Relaxed structures from a DFT study of these cases:
- pentakis(dimethylamido)tantalum adsorbed on a full inhibitor layer of acetic acid (bound by AcOH + OH* → C2H3O2* + H2O; 3.4 per nm²) on amorphous SiO2 with 4.1 OH per nm²
- the reaction O-H* + Ta(NMe2)5 → O-Ta(NMe2)4* + HNMe2 (Ta(NMe2)5 = pentakis(dimethylamido)tantalum) at a full inhibitor layer of acetic acid (bound by AcOH + OH* → C2H3O2* + H2O; 3.4 per nm²) on amorphous SiO2 with 4.1 OH per nm²
- the reaction [C2H3O2]* + Ta(NMe2)5 → NMe2* + [C2H3O2]Ta(NMe2)4 (Ta(NMe2)5 = pentakis(dimethylamido)tantalum) at a full inhibitor layer of acetic acid (bound by AcOH + OH* → C2H3O2* + H2O; 3.4 per nm²) on amorphous SiO2 with 4.1 OH per nm²
- pentakis(dimethylamido)tantalum adsorbed on a full inhibitor layer of acetic acid (bound by AcOH + OH* → C2H3O2* + H2O; 3.4 per nm²), less one molecule per cell, on amorphous SiO2 with 4.1 OH per nm²
- the reaction O-H* + Ta(NMe2)5 → O-Ta(NMe2)4* + HNMe2 (Ta(NMe2)5 = pentakis(dimethylamido)tantalum) at a full inhibitor layer of acetic acid (bound by AcOH + OH* → C2H3O2* + H2O; 3.4 per nm²), less one molecule per cell, on amorphous SiO2 with 4.1 OH per nm²
- the reaction [C2H3O2]* + Ta(NMe2)5 → NMe2* + [C2H3O2]Ta(NMe2)4 (Ta(NMe2)5 = pentakis(dimethylamido)tantalum) at a full inhibitor layer of acetic acid (bound by AcOH + OH* → C2H3O2* + H2O; 3.4 per nm²), less one molecule per cell, on amorphous SiO2 with 4.1 OH per nm²

They can include metastable forms and reference structures, such as a clean host or a free molecule. Learned potentials proposed many of the starting structures, and made any amorphous part.

A slab (C18H50N5O64Si29Ta), relaxed in r2SCAN+rVV10 with the first 34 atoms held:
167
Lattice="12.0481 0 0 -0.1842 12.0409 0 0 0 30" pbc="T T F"
H 6.495 8.504 6
H 1.397 2.37 6.221
H 5.891 4.253 6.189
H 11.44 11.547 6.236
O 0.269 11.591 6.618
O 0.771 2.226 6.933
O 8.161 3.645 7.092
H 10.633 4.226 7.212
Si 6.606 3.958 7.436
Si 6.571 8.685 7.449
Si 0.771 0.764 7.654
O 7.192 10.182 7.744
H 2.94 4.14 7.884
Si 9.444 3.98 8.027
O 5.941 2.668 8.148
O 7.549 7.546 8.092
O 5.076 8.57 8.086
O 2.237 0.405 8.21
O 6.488 5.182 8.481
O 9.145 0.083 8.704
O 11.695 0.874 8.784
O 9.067 5.368 8.81
O 3.884 10.753 8.875
O 9.703 2.679 8.951
Si 7.654 6.183 8.968
Si 7.948 10.878 9.001
Si 3.326 0.06 9.346
Si 10.2 1.178 9.301
Si 4.285 9.267 9.312
O 8.806 9.659 9.647
O 2.968 8.441 9.835
O 6.863 11.426 10.101
O 5.329 9.28 10.562
O 2.308 11.819 10.685
Si 3 4.299 9.326
O 3.01 5.894 9.465
O 4.472 1.163 9.662
Si 5.35 2.522 9.655
O 4.366 3.745 9.988
O 1.786 3.584 10.128
O 7.316 6.46 10.523
Si 2.845 7.022 10.579
O 6.538 2.663 10.758
O 10.338 1.103 10.906
Si 9.203 9.485 11.217
O 1.409 6.775 11.29
O 10.686 10.02 11.489
O 11.74 3.28 11.571
O 4.134 7.038 11.584
Si 1.311 3.317 11.658
O 9.009 7.975 11.745
Si 7.109 11.49 11.711
O 9.046 3.182 11.759
Si 10.458 2.368 11.926
Si 4.971 8.405 11.919
Si 7.598 2.475 11.96
Si 7.671 7.085 11.964
Si 2.004 0.296 12.131
O 7.895 0.894 12.051
O 8.199 10.386 12.095
O 1.973 1.926 12.204
O 0.32 11.824 12.351
O 6.407 7.96 12.523
O 1.759 4.572 12.608
Si 1.223 6.105 12.771
Si 11.416 10.617 12.801
O 5.888 11.259 12.753
O 3.994 9.257 12.883
O 7.975 5.935 13.048
O 2.751 11.623 13.252
O 10.73 1.82 13.412
O 7.043 2.869 13.44
O 11.754 6.067 13.374
O 0.222 9.364 13.352
O 1.962 7.241 13.684
O 10.376 11.258 13.885
H 5.574 4.841 14.027
Si 3.351 10.289 13.958
H 5.16 6.518 14.33
Si 1.146 8.486 14.351
Si 5.891 11.381 14.39
Si 10.243 0.709 14.476
Si 8.549 5.697 14.537
O 9.193 4.219 14.586
O 8.672 1.036 14.73
Si 7.329 1.926 14.741
O 6.1 0.887 14.801
C 5.198 5.528 14.788
Si 11.299 6.488 14.887
O 9.716 6.783 14.889
O 2.263 9.521 14.886
O 4.53 10.749 14.945
O 7.149 10.488 14.973
H 4.203 5.232 15.11
O 0.091 7.792 15.383
H 9.476 3.875 15.454
O 1.646 5.049 15.465
O 7.416 5.939 15.687
H 9.419 9.555 15.797
O 11.02 0.825 15.889
O 11.529 5.258 15.983
C 6.121 5.57 15.961
O 7.211 2.801 16.126
C 0.707 4.698 16.138
C 7.621 10.595 16.251
H 2.951 7.364 16.438
H 4.966 8.542 16.351
H 10.599 1.43 16.515
H 8.16 8.564 16.506
H 0.526 2.671 16.633
C 8.635 9.547 16.556
H 3.25 0.476 16.696
O 9.267 2.912 17.009
O 7.231 11.449 17.008
O 5.811 5.36 17.099
C 8.061 2.843 17.17
C 0.743 3.61 17.152
H 1.071 10.012 17.181
C 4.991 8.625 17.448
C 2.913 7.444 17.533
H 9.055 9.71 17.544
H 4.462 11.76 17.485
H 1.745 3.532 17.568
C 3.759 0.327 17.662
H 11.754 8.996 17.679
H 5.502 9.55 17.709
H 1.866 7.493 17.836
H 5.571 7.776 17.832
H -0.007 3.749 17.928
H 3.359 6.521 17.929
H 4.098 1.323 17.997
N 3.638 8.622 17.983
C 0.33 9.854 17.967
H 11.726 10.739 17.996
H 1.211 0.874 18.061
C 7.365 2.824 18.477
H 6.639 3.638 18.491
H 6.808 1.887 18.556
N 2.688 11.744 18.621
C 1.783 0.588 18.957
N 0.975 9.61 19.247
H 8.076 2.918 19.291
H 2.148 1.523 19.416
Ta 2.996 9.883 19.375
H 1.096 0.116 19.66
H 6.343 0.156 19.822
H 6.742 9.831 19.944
N 4.787 10.615 20.032
H 4.647 0.642 20.072
H 11.377 8.578 20.082
H 2.028 7.194 20.246
H 5.476 8.639 20.294
C -0.035 9.457 20.27
H 11.339 10.328 20.295
C 5.222 11.954 20.348
C 5.795 9.666 20.477
N 2.872 8.898 21.141
C 2.342 7.554 21.227
H 0.422 9.353 21.252
H 5.614 0.023 21.424
H 3.104 6.862 21.616
H 6.003 9.769 21.552
H 1.473 7.486 21.899
H 3.675 10.387 22.377
C 3.208 9.404 22.451
H 3.905 8.729 22.971
H 2.319 9.497 23.094

A slab (C18H50N5O64Si29Ta), relaxed in r2SCAN+rVV10 with the first 34 atoms held:
167
Lattice="12.0481 0 0 -0.1842 12.0409 0 0 0 30" pbc="T T F"
H 6.495 8.504 6
H 1.397 2.37 6.221
H 5.891 4.253 6.189
H 11.44 11.547 6.236
O 0.269 11.591 6.618
O 0.771 2.226 6.933
O 8.161 3.645 7.092
H 10.633 4.226 7.212
Si 6.606 3.958 7.436
Si 6.571 8.685 7.449
Si 0.771 0.764 7.654
O 7.192 10.182 7.744
H 2.94 4.14 7.884
Si 9.444 3.98 8.027
O 5.941 2.668 8.148
O 7.549 7.546 8.092
O 5.076 8.57 8.086
O 2.237 0.405 8.21
O 6.488 5.182 8.481
O 9.145 0.083 8.704
O 11.695 0.874 8.784
O 9.067 5.368 8.81
O 3.884 10.753 8.875
O 9.703 2.679 8.951
Si 7.654 6.183 8.968
Si 7.948 10.878 9.001
Si 3.326 0.06 9.346
Si 10.2 1.178 9.301
Si 4.285 9.267 9.312
O 8.806 9.659 9.647
O 2.968 8.441 9.835
O 6.863 11.426 10.101
O 5.329 9.28 10.562
O 2.308 11.819 10.685
Si 2.998 4.3 9.328
O 2.995 5.894 9.474
O 4.472 1.164 9.663
Si 5.35 2.524 9.656
O 4.367 3.75 9.988
O 1.786 3.578 10.128
O 7.314 6.464 10.521
Si 2.84 7.026 10.586
O 6.538 2.664 10.76
O 10.337 1.1 10.905
Si 9.203 9.484 11.217
O 1.408 6.789 11.31
O 10.685 10.023 11.485
O 11.741 3.278 11.57
O 4.133 7.038 11.586
Si 1.312 3.316 11.659
O 9.01 7.973 11.745
Si 7.109 11.488 11.711
O 9.048 3.18 11.757
Si 10.46 2.366 11.925
Si 4.971 8.405 11.919
Si 7.6 2.474 11.961
Si 7.669 7.085 11.962
Si 2.007 0.299 12.131
O 7.893 0.892 12.054
O 8.197 10.384 12.096
O 1.977 1.928 12.205
O 0.321 11.83 12.347
O 6.406 7.962 12.524
O 1.758 4.572 12.608
Si 1.219 6.102 12.783
Si 11.423 10.617 12.794
O 5.888 11.256 12.754
O 3.992 9.256 12.882
O 7.964 5.927 13.041
O 0.247 9.364 13.322
O 2.755 11.626 13.251
O 10.731 1.814 13.408
O 7.052 2.868 13.445
O 11.752 6.065 13.388
O 1.962 7.224 13.711
O 10.387 11.251 13.886
Si 3.354 10.291 13.955
H 5.563 4.837 14.052
Si 1.148 8.491 14.344
H 5.126 6.507 14.368
Si 5.895 11.378 14.391
Si 10.256 0.704 14.476
Si 8.545 5.703 14.529
O 9.214 4.236 14.584
O 8.683 1.031 14.735
Si 7.34 1.92 14.741
O 6.109 0.884 14.803
C 5.188 5.515 14.822
Si 11.28 6.515 14.887
O 9.697 6.811 14.863
O 2.267 9.521 14.883
O 4.533 10.747 14.946
O 7.152 10.484 14.974
H 4.201 5.203 15.157
O 0.075 7.822 15.37
H 9.465 3.876 15.457
O 1.596 4.994 15.514
O 7.417 5.935 15.683
H 9.435 9.575 15.803
O 11.044 0.817 15.881
O 11.498 5.345 16.045
C 6.128 5.567 15.981
O 7.227 2.798 16.125
C 0.676 4.808 16.273
C 7.621 10.59 16.252
H 4.955 8.602 16.419
H 10.664 1.454 16.499
H 2.935 7.401 16.462
H 8.18 8.561 16.488
C 8.643 9.549 16.554
H 3.427 0.526 16.68
O 9.285 2.931 16.997
O 7.227 11.44 17.011
O 5.837 5.364 17.126
H 1.1 10.079 17.099
C 8.081 2.835 17.166
C 0.736 4.026 17.538
C 4.957 8.649 17.519
H 9.052 9.706 17.548
H 4.541 11.728 17.545
H 1.641 3.426 17.562
C 2.87 7.481 17.557
H 11.735 9.111 17.558
C 3.863 0.343 17.674
H 11.893 3.409 17.653
H 1.816 7.541 17.834
H 5.48 9.556 17.82
H 11.736 10.862 17.825
H 1.323 0.995 17.874
H 5.514 7.778 17.889
C 0.318 9.96 17.852
H 4.234 1.316 18.041
H 3.298 6.554 17.965
N 3.592 8.652 18.025
H 0.747 4.731 18.375
H 6.864 1.816 18.532
C 7.395 2.77 18.476
H 6.645 3.563 18.515
N 2.7 11.799 18.568
C 1.807 0.686 18.816
N 0.898 9.734 19.166
H 2.169 1.606 19.308
H 8.108 2.861 19.29
Ta 2.918 9.946 19.371
H 1.048 0.239 19.459
H 6.271 0.172 20.031
H 11.25 8.756 19.966
C 11.891 9.634 20.148
H 6.636 9.833 20.144
H 11.228 10.515 20.111
N 4.688 10.639 20.117
H 4.565 0.669 20.171
H 1.812 7.298 20.207
H 5.334 8.649 20.375
C 5.113 11.968 20.485
C 5.651 9.667 20.606
N 2.68 8.971 21.133
C 2.091 7.651 21.201
H 0.254 9.561 21.153
H 5.431 0.017 21.576
H 2.802 6.929 21.632
H 5.787 9.74 21.696
H 1.187 7.624 21.83
H 3.455 10.45 22.396
C 2.95 9.486 22.455
H 3.586 8.796 23.032
H 2.023 9.623 23.037

A slab (C8H20O64Si29), relaxed in r2SCAN+rVV10 with the first 34 atoms held:
121
Lattice="12.0481 0 0 -0.1842 12.0409 0 0 0 27.5" pbc="T T F"
H 6.495 8.504 6
H 1.397 2.37 6.221
H 5.891 4.253 6.189
H 11.44 11.547 6.235
O 0.269 11.591 6.618
O 0.771 2.226 6.933
O 8.161 3.645 7.092
H 10.633 4.226 7.212
Si 6.606 3.958 7.436
Si 6.571 8.685 7.449
Si 0.771 0.764 7.654
O 7.192 10.182 7.743
H 2.94 4.14 7.884
Si 9.444 3.98 8.027
O 5.941 2.668 8.148
O 7.549 7.546 8.092
O 5.076 8.57 8.086
O 2.237 0.405 8.21
O 6.488 5.182 8.481
O 9.145 0.083 8.704
O 11.695 0.874 8.784
O 9.067 5.368 8.81
O 3.884 10.753 8.875
O 9.703 2.679 8.951
Si 7.654 6.183 8.968
Si 7.948 10.878 9
Si 3.326 0.06 9.347
Si 10.2 1.178 9.301
Si 4.285 9.267 9.312
O 8.806 9.659 9.647
O 2.968 8.441 9.835
O 6.863 11.426 10.101
O 5.329 9.28 10.562
O 2.308 11.819 10.685
Si 3 4.298 9.327
O 3.006 5.893 9.467
O 4.472 1.163 9.663
Si 5.35 2.522 9.655
O 4.367 3.747 9.988
O 1.789 3.578 10.128
O 7.316 6.459 10.523
Si 2.845 7.023 10.58
O 6.539 2.662 10.756
O 10.339 1.102 10.906
Si 9.201 9.485 11.218
O 1.411 6.777 11.296
O 10.685 10.015 11.495
O 11.741 3.281 11.569
O 4.134 7.039 11.584
Si 1.313 3.313 11.658
O 9.008 7.974 11.744
Si 7.106 11.49 11.711
O 9.047 3.182 11.759
Si 10.459 2.369 11.924
Si 4.971 8.405 11.92
Si 7.598 2.474 11.959
Si 7.671 7.085 11.963
Si 2.006 0.29 12.133
O 7.895 0.893 12.052
O 8.195 10.385 12.094
O 1.969 1.921 12.208
O 0.324 11.813 12.355
O 6.408 7.961 12.522
O 1.763 4.568 12.607
Si 1.228 6.102 12.774
Si 11.416 10.61 12.808
O 5.881 11.265 12.752
O 3.999 9.255 12.889
O 7.974 5.937 13.049
O 2.753 11.618 13.254
O 10.735 1.82 13.409
O 7.04 2.87 13.438
O 11.763 6.064 13.383
O 0.215 9.355 13.367
O 1.966 7.233 13.693
O 10.375 11.26 13.886
Si 3.355 10.285 13.965
H 5.6 4.81 14.083
H 5.183 6.5 14.293
Si 1.15 8.479 14.36
Si 5.89 11.383 14.391
Si 10.243 0.712 14.473
Si 8.556 5.701 14.534
O 9.196 4.22 14.579
O 8.673 1.046 14.728
Si 7.328 1.931 14.741
O 6.104 0.888 14.807
C 5.217 5.535 14.804
Si 11.308 6.486 14.895
O 9.726 6.786 14.881
O 2.266 9.514 14.893
O 7.152 10.486 14.952
O 4.53 10.75 14.957
H 4.219 5.259 15.132
H 9.494 3.881 15.442
O 0.106 7.783 15.403
O 1.633 4.999 15.487
O 7.439 5.946 15.696
H 9.437 9.558 15.715
O 11.014 0.833 15.888
O 11.516 5.251 15.989
C 6.129 5.642 15.981
O 7.203 2.815 16.124
C 0.683 4.669 16.155
C 7.648 10.583 16.223
H 8.203 8.549 16.439
H 10.584 1.439 16.507
C 8.672 9.534 16.491
H 0.557 2.638 16.671
O 9.261 2.908 17.008
O 7.276 11.431 16.992
O 5.804 5.531 17.128
C 8.053 2.877 17.166
C 0.691 3.594 17.186
H 9.112 9.686 17.472
H 1.661 3.572 17.676
H 11.93 3.715 17.902
C 7.356 2.942 18.473
H 6.701 3.816 18.467
H 6.723 2.059 18.577
H 8.074 3.001 19.284

A slab (C8H20O64Si29), relaxed in r2SCAN+rVV10 with the first 34 atoms held:
121
Lattice="12.0481 0 0 -0.1842 12.0409 0 0 0 27.5" pbc="T T F"
H 6.495 8.504 6
H 1.397 2.37 6.221
H 5.891 4.253 6.189
H 11.44 11.547 6.235
O 0.269 11.591 6.618
O 0.771 2.226 6.933
O 8.161 3.645 7.092
H 10.633 4.226 7.212
Si 6.606 3.958 7.436
Si 6.571 8.685 7.449
Si 0.771 0.764 7.654
O 7.192 10.182 7.743
H 2.94 4.14 7.884
Si 9.444 3.98 8.027
O 5.941 2.668 8.148
O 7.549 7.546 8.092
O 5.076 8.57 8.086
O 2.237 0.405 8.21
O 6.488 5.182 8.481
O 9.145 0.083 8.704
O 11.695 0.874 8.784
O 9.067 5.368 8.81
O 3.884 10.753 8.875
O 9.703 2.679 8.951
Si 7.654 6.183 8.968
Si 7.948 10.878 9
Si 3.326 0.06 9.347
Si 10.2 1.178 9.301
Si 4.285 9.267 9.312
O 8.806 9.659 9.647
O 2.968 8.441 9.835
O 6.863 11.426 10.101
O 5.329 9.28 10.562
O 2.308 11.819 10.685
Si 3.01 4.296 9.326
O 3.03 5.892 9.449
O 4.47 1.161 9.657
Si 5.353 2.515 9.655
O 4.373 3.742 9.99
O 1.796 3.602 10.145
O 7.314 6.453 10.524
Si 2.862 7.018 10.561
O 6.532 2.631 10.766
O 10.322 1.096 10.905
O 1.41 6.79 11.246
Si 9.199 9.481 11.22
O 11.718 3.278 11.524
O 10.673 10.021 11.52
O 4.139 7.027 11.576
O 9.021 3.18 11.746
Si 1.285 3.312 11.659
O 9.01 7.966 11.737
Si 7.099 11.476 11.713
Si 10.437 2.375 11.909
Si 4.973 8.398 11.917
Si 7.586 2.453 11.975
Si 7.674 7.078 11.963
Si 1.992 0.285 12.135
O 7.89 0.872 12.09
O 8.179 10.364 12.093
O 1.949 1.921 12.205
O 0.309 11.814 12.361
O 6.406 7.947 12.523
O 1.682 4.581 12.627
Si 1.159 6.126 12.704
O 5.862 11.227 12.731
Si 11.382 10.635 12.84
O 3.978 9.23 12.88
O 7.99 5.932 13.05
O 11.676 6.167 13.258
O 2.734 11.595 13.253
O 10.709 1.863 13.397
O 0.177 9.373 13.413
O 7.035 2.852 13.45
O 1.909 7.185 13.7
O 10.332 11.304 13.896
Si 3.342 10.263 13.96
H 5.617 4.836 14.065
H 5.009 6.459 14.353
Si 1.116 8.465 14.367
Si 5.894 11.336 14.372
Si 10.288 0.775 14.511
Si 8.507 5.706 14.561
O 9.08 4.21 14.704
O 6.145 0.836 14.778
Si 7.327 1.927 14.768
C 5.175 5.487 14.822
Si 11.294 6.454 14.824
O 8.727 1.127 14.856
O 9.717 6.742 14.931
O 2.263 9.47 14.887
O 7.167 10.439 14.91
O 4.527 10.72 14.943
H 4.227 5.08 15.161
O 0.08 7.738 15.401
H 9.187 3.89 15.635
O 11.77 5.091 15.6
O 7.367 6.067 15.673
H 9.468 9.642 15.736
O 11.209 0.862 15.816
C 6.096 5.657 15.986
O 7.031 2.81 16.119
H 11.424 1.723 16.213
C 7.587 10.512 16.212
H 8.296 8.533 16.423
C 8.689 9.551 16.493
C 11.648 4.546 16.835
O 11.887 3.378 16.99
O 7.085 11.273 16.998
O 5.799 5.513 17.137
C 7.75 2.999 17.244
O 8.903 3.38 17.199
H 9.089 9.727 17.486
H 10.228 5.885 17.672
C 11.22 5.491 17.911
H 11.908 6.337 17.96
H 6.678 1.671 18.469
C 6.983 2.72 18.481
H 6.08 3.33 18.474
H 11.178 4.972 18.863
H 7.587 2.934 19.357

A slab (C18H50N5O64Si29Ta), relaxed in r2SCAN+rVV10 with the first 34 atoms held:
167
Lattice="12.0481 0 0 -0.1842 12.0409 0 0 0 30" pbc="T T F"
H 6.495 8.504 6
H 1.397 2.37 6.221
H 5.891 4.253 6.189
H 11.44 11.547 6.235
O 0.269 11.591 6.618
O 0.771 2.226 6.933
O 8.161 3.645 7.092
H 10.633 4.226 7.212
Si 6.606 3.958 7.436
Si 6.571 8.685 7.449
Si 0.771 0.764 7.654
O 7.192 10.182 7.744
H 2.94 4.14 7.884
Si 9.444 3.98 8.027
O 5.941 2.668 8.148
O 7.549 7.546 8.092
O 5.076 8.57 8.086
O 2.237 0.405 8.21
O 6.488 5.182 8.481
O 9.145 0.083 8.704
O 11.695 0.874 8.784
O 9.067 5.368 8.81
O 3.884 10.753 8.875
O 9.703 2.679 8.951
Si 7.654 6.183 8.968
Si 7.948 10.878 9.001
Si 3.326 0.06 9.346
Si 10.2 1.178 9.301
Si 4.285 9.267 9.312
O 8.806 9.659 9.647
O 2.968 8.441 9.835
O 6.863 11.426 10.101
O 5.329 9.28 10.562
O 2.308 11.819 10.685
Si 3.021 4.301 9.324
O 3.085 5.899 9.43
O 4.479 1.152 9.657
Si 5.363 2.505 9.661
O 4.37 3.722 10
O 1.779 3.659 10.141
O 7.294 6.468 10.511
Si 2.874 7.012 10.545
O 6.543 2.613 10.776
O 10.314 1.084 10.91
O 1.409 6.774 11.196
Si 9.18 9.483 11.227
O 11.713 3.241 11.533
O 10.626 10.08 11.539
Si 1.273 3.325 11.647
O 4.134 7.029 11.582
O 9.011 7.958 11.734
Si 7.08 11.464 11.717
O 9.035 3.147 11.792
Si 7.666 7.076 11.949
Si 4.972 8.399 11.916
Si 10.447 2.328 11.962
Si 7.595 2.426 11.993
Si 1.97 0.309 12.113
O 7.893 0.843 12.109
O 8.127 10.323 12.103
O 1.986 1.945 12.154
O 0.271 11.894 12.331
O 6.402 7.941 12.526
O 1.634 4.596 12.631
Si 1.116 6.141 12.656
O 5.836 11.23 12.734
Si 11.353 10.713 12.842
O 3.978 9.229 12.881
O 7.96 5.887 12.997
O 11.612 6.236 13.155
O 2.689 11.584 13.228
O 0.213 9.453 13.328
O 10.737 1.855 13.461
O 7.04 2.817 13.468
O 1.86 7.2 13.657
Si 3.318 10.269 13.935
H 5.021 6.248 13.974
O 10.361 11.347 13.961
H 5.627 4.603 14.056
Si 1.083 8.501 14.29
Si 5.876 11.307 14.376
Si 8.424 5.725 14.53
H 2.593 1.502 14.637
C 5.128 5.384 14.632
Si 10.381 0.822 14.681
Si 11.207 6.539 14.709
O 6.219 0.783 14.817
H 0.866 1.947 14.756
Si 7.357 1.921 14.805
O 8.992 4.247 14.804
O 9.626 6.791 14.845
O 2.24 9.469 14.863
O 7.085 10.32 14.92
O 4.471 10.761 14.935
O 8.784 1.199 14.964
H 4.146 5.046 14.952
H 2.13 3.139 15.077
C 1.849 2.077 15.199
O -0.012 7.819 15.29
O 11.721 5.214 15.511
O 7.236 6.135 15.576
H 8.994 3.973 15.759
C 5.938 5.766 15.826
H 9.044 9.11 15.941
O 11.276 0.89 15.969
O 6.864 2.828 16.094
C 7.251 10.224 16.275
H 0.659 11.364 16.266
H 3.837 0.951 16.505
N 1.857 1.697 16.591
C 11.363 4.571 16.638
H 7.706 8.203 16.622
O 11.521 3.378 16.667
C 8.224 9.164 16.654
H 10.681 10.503 16.68
H 3.719 2.675 16.837
C 3.239 1.704 17.04
O 5.538 5.809 16.955
O 6.632 10.922 17.037
H 1.87 4.011 17.135
H 11.779 9.2 17.163
H 9.34 11.986 17.165
C 7.393 3.225 17.258
O 8.523 3.667 17.325
H 2.003 9.651 17.313
N 0.523 11.171 17.254
C 11.459 10.221 17.382
H 9.814 5.76 17.474
H 2.589 11.288 17.648
C 10.818 5.422 17.737
H 8.581 9.34 17.666
C 1.761 10.599 17.799
H 8.384 1.084 17.874
Ta 0.268 1.451 17.877
H 11.445 6.305 17.87
C 9.279 0.48 18.075
H 3.323 1.507 18.107
H 5.547 3.675 18.167
C 1.796 4.159 18.209
C 6.447 3.104 18.4
H 1.353 5.148 18.398
H 11.056 10.253 18.392
N 10.388 1.266 18.543
H 6.156 2.057 18.511
H 2.817 4.212 18.617
H 10.756 4.838 18.651
H 8.788 11.785 18.838
N 1.036 3.101 18.852
H 1.637 10.425 18.864
H 6.903 3.476 19.312
N 0.836 0.598 19.647
H 9.079 2.564 19.553
C 9.973 1.959 19.749
H 2.684 1.579 19.901
H 10.925 11.562 19.982
H 10.742 2.628 20.119
H 2.544 11.881 20.242
C 2.115 0.751 20.316
C 0.946 3.45 20.259
H 0.349 4.365 20.406
C -0.129 11.679 20.404
H 0.349 10.688 20.453
H 9.716 1.252 20.553
H 1.94 3.663 20.68
H 0.499 2.651 20.843
H 1.974 0.946 21.389
H 11.814 12.015 21.447

A slab (C16H43N4O64Si29Ta), relaxed in r2SCAN+rVV10 with the first 34 atoms held:
157
Lattice="12.0481 0 0 -0.1842 12.0409 0 0 0 30" pbc="T T F"
H 6.495 8.504 6
H 1.397 2.37 6.221
H 5.891 4.253 6.189
H 11.44 11.547 6.235
O 0.269 11.591 6.618
O 0.771 2.226 6.933
O 8.161 3.645 7.092
H 10.633 4.226 7.212
Si 6.606 3.958 7.436
Si 6.571 8.685 7.449
Si 0.771 0.764 7.654
O 7.192 10.182 7.744
H 2.94 4.14 7.884
Si 9.444 3.98 8.027
O 5.941 2.668 8.148
O 7.549 7.546 8.092
O 5.076 8.57 8.086
O 2.237 0.405 8.21
O 6.488 5.182 8.481
O 9.145 0.083 8.704
O 11.695 0.874 8.784
O 9.067 5.368 8.81
O 3.884 10.753 8.875
O 9.703 2.679 8.951
Si 7.654 6.183 8.968
Si 7.948 10.878 9.001
Si 3.326 0.06 9.346
Si 10.2 1.178 9.301
Si 4.285 9.267 9.312
O 8.806 9.659 9.647
O 2.968 8.441 9.835
O 6.863 11.426 10.101
O 5.329 9.28 10.562
O 2.308 11.819 10.685
Si 3.012 4.301 9.325
O 3.031 5.897 9.463
O 4.472 1.16 9.656
Si 5.356 2.512 9.659
O 4.372 3.739 9.992
O 1.783 3.616 10.124
O 7.299 6.463 10.515
Si 2.852 7.024 10.572
O 6.528 2.618 10.782
O 10.329 1.097 10.904
Si 9.19 9.484 11.224
O 1.399 6.796 11.263
O 11.711 3.289 11.515
O 10.649 10.049 11.544
Si 1.276 3.319 11.635
O 4.125 7.039 11.593
O 9.012 7.962 11.728
Si 7.093 11.476 11.715
O 9.023 3.173 11.753
Si 10.442 2.37 11.918
Si 4.97 8.407 11.92
Si 7.595 2.437 11.984
Si 7.669 7.083 11.951
Si 1.982 0.291 12.125
O 7.914 0.858 12.091
O 8.147 10.34 12.097
O 1.945 1.925 12.156
O 0.305 11.818 12.363
O 6.403 7.947 12.524
O 1.69 4.579 12.612
Si 1.157 6.117 12.72
O 5.855 11.258 12.741
O 3.986 9.252 12.882
Si 11.366 10.657 12.864
O 7.986 5.919 13.015
O 11.685 6.116 13.313
O 2.73 11.62 13.251
O 10.732 1.872 13.403
O 0.157 9.374 13.407
O 7.058 2.819 13.469
O 1.897 7.186 13.711
O 10.355 11.337 13.942
H 5.67 4.658 14.039
H 5.07 6.308 14.049
Si 3.337 10.286 13.952
Si 1.103 8.475 14.359
Si 5.904 11.328 14.384
H 2.544 2.5 14.481
Si 8.484 5.721 14.533
Si 10.378 0.824 14.589
O 9.062 4.231 14.711
C 5.183 5.411 14.66
O 6.234 0.806 14.841
Si 7.386 1.931 14.808
H 0.806 2.696 14.814
O 8.803 1.178 14.941
Si 11.264 6.472 14.852
O 9.684 6.772 14.903
O 2.255 9.481 14.865
O 7.15 10.37 14.891
O 4.511 10.755 14.945
H 4.204 5.06 14.978
C 1.805 2.783 15.241
O 0.067 7.755 15.406
H 1.983 3.847 15.471
O 7.311 6.097 15.611
H 9.16 3.96 15.658
O 11.665 5.141 15.732
O 11.326 0.998 15.834
C 6.013 5.732 15.86
H 9.395 9.556 15.852
H 3.988 1.5 16.115
O 6.992 2.845 16.12
C 7.441 10.318 16.227
H 8.204 8.354 16.322
N 1.952 1.961 16.421
C 8.551 9.37 16.519
C 3.342 2.012 16.841
H 3.701 3.052 16.907
C 11.525 4.731 17.009
O 5.623 5.732 16.994
O 6.828 10.971 17.031
H 2.713 11.558 17.032
C 7.599 3.238 17.252
O 11.771 3.586 17.294
O 8.731 3.68 17.252
H 2.189 9.904 17.334
H 9.587 11.828 17.353
Ta 0.408 1.208 17.527
H 8.848 9.46 17.561
H 10.081 6.132 17.686
C 2.144 10.93 17.712
H 3.478 1.542 17.814
H -0.115 9.461 17.752
N 0.761 11.375 17.821
H 8.724 1.106 17.857
C 11.068 5.766 17.983
H 11.754 6.616 17.97
C 9.544 0.454 18.184
H 5.83 3.709 18.287
C 6.726 3.106 18.448
H 1.984 3.761 18.393
C -0.051 10.332 18.419
H 6.412 2.065 18.547
N 10.716 1.192 18.597
H 10.991 10.685 18.63
H 2.635 10.945 18.696
H 11.008 5.335 18.978
H 8.961 11.884 19.008
N 1.378 1.906 19.163
C 1.923 3.233 19.342
H 7.25 3.438 19.339
H 9.602 2.783 19.422
H 0.393 9.987 19.365
C 10.381 2.062 19.704
H 2.933 3.192 19.777
H 11.255 2.624 20.027
H 1.307 3.836 20.03
H 1.005 0.178 20.298
C 1.447 1.167 20.408
H 9.999 1.484 20.56
H 2.49 1.051 20.739
H 0.912 1.683 21.22
